Relaxed surfaces of SrLaGa3O7 (Cmm2)

Miller indices refer to the conventional cell with roughly a = 11.4 Å, b = 11.4 Å, c = 5.3 Å. A slab's termination, or an adsorbate's site, needn't be the most stable one. Unless it was free, the lattice is the bulk crystal's, which may come from another functional.

A (311) slab (24 Ga, 8 La, 56 O and 8 Sr atoms), relaxed in r2SCAN with the first 38 atoms held:
96
Lattice="9.6575 0 0 3.7745 12.003 0 0 0 27.5638" pbc="T T F"
O 3.377 3.625 11.838
O 7.259 8.103 11.89
Ga 7.791 9.844 11.902
La 5.912 4.152 11.969
Ga 7.173 0.86 12.326
O 2.221 6.557 12.287
O 9.607 9.647 12.291
Ga 9.662 2.705 12.435
Sr 9.306 6.683 12.361
Sr 4.194 10.663 12.451
Ga 2.302 4.764 12.739
Ga 5.856 7.338 12.761
La 3.712 1.305 12.945
O 6.829 10.994 12.893
O 7.958 2.381 13.031
O 10.179 4.357 13.041
O 1.222 1.466 13.053
O 6.705 5.89 13.578
O 6.258 0.181 13.785
O 4.833 8.41 13.779
Ga 10.075 10.356 13.927
O 5.141 3.071 14.196
O 11.752 9.712 14.34
O 2.779 5.003 14.513
O 10.086 6.924 14.821
Ga 1.069 1.14 14.884
O 4.311 11.403 14.873
La 2.964 7.452 14.952
O 2.884 0.943 15.273
Ga 4.224 4.159 15.308
O 8.93 9.857 15.269
Sr 6.358 9.983 15.343
Sr 7.128 1.959 15.433
Ga 6.714 6.004 15.418
Ga 9.011 8.063 15.722
Ga 12.565 10.637 15.743
O 9.763 2.29 15.876
La 10.422 4.604 15.927
O 6.492 5.722 7.874
Ga 6.392 4.078 8.332
O 12.336 10.491 8.494
O 7.83 2.952 8.552
O 5.883 9.568 8.627
O 10.228 4.718 8.699
O 6.453 0.205 8.997
O 5.049 3.172 9.134
Ga 10.76 6.364 9.127
La 8.721 0.738 9.174
Ga 4.184 9.825 9.253
O 3.397 0.935 9.365
O 2.841 6.113 9.433
Sr 7.057 7.407 9.381
Ga 6.563 11.18 9.449
Sr 2.62 3.413 9.514
Ga 5.197 1.345 9.584
Ga 8.868 3.997 9.697
O 9.711 7.674 9.654
La 10.499 10.012 9.991
O 8.059 10.355 10.144
O 4.833 11.445 10.109
O 9.802 2.625 10.566
O 7.819 5.036 10.748
O 3.412 8.859 10.659
Ga 3.396 7.042 10.932
O 5.071 6.396 11.337
O 11.88 11.74 11.279
O 5.67 1.64 11.414
O 7.907 4.723 15.993
O 5.001 5.697 15.958
O 7.193 7.689 15.979
O 3.663 9.184 16.605
O 11.526 11.772 16.65
O 3.162 3.485 16.671
Ga 3.368 1.69 16.971
O 2.282 6.365 16.982
O 5.12 1.141 17.144
O 9.388 8.304 17.537
La 9.663 10.939 17.825
Ga 7.934 4.61 17.898
O 7.146 10.236 17.936
O 2.032 0.974 18.083
O 7.561 2.828 18.063
O 9.624 5.471 18.14
Ga 10.717 7.115 18.101
Sr 9.048 1 18.388
Sr 4.248 5.265 18.418
Ga 3.582 8.959 18.488
Ga 5.781 11.238 18.46
O 6.678 5.665 18.602
La 7.092 7.798 18.594
Ga 5.938 2.03 18.76
O 4.934 7.826 18.885
O 4.151 10.721 18.963
O 11.589 8.429 19.07
O 6.704 0.422 19.275
O 4.687 3.128 19.263
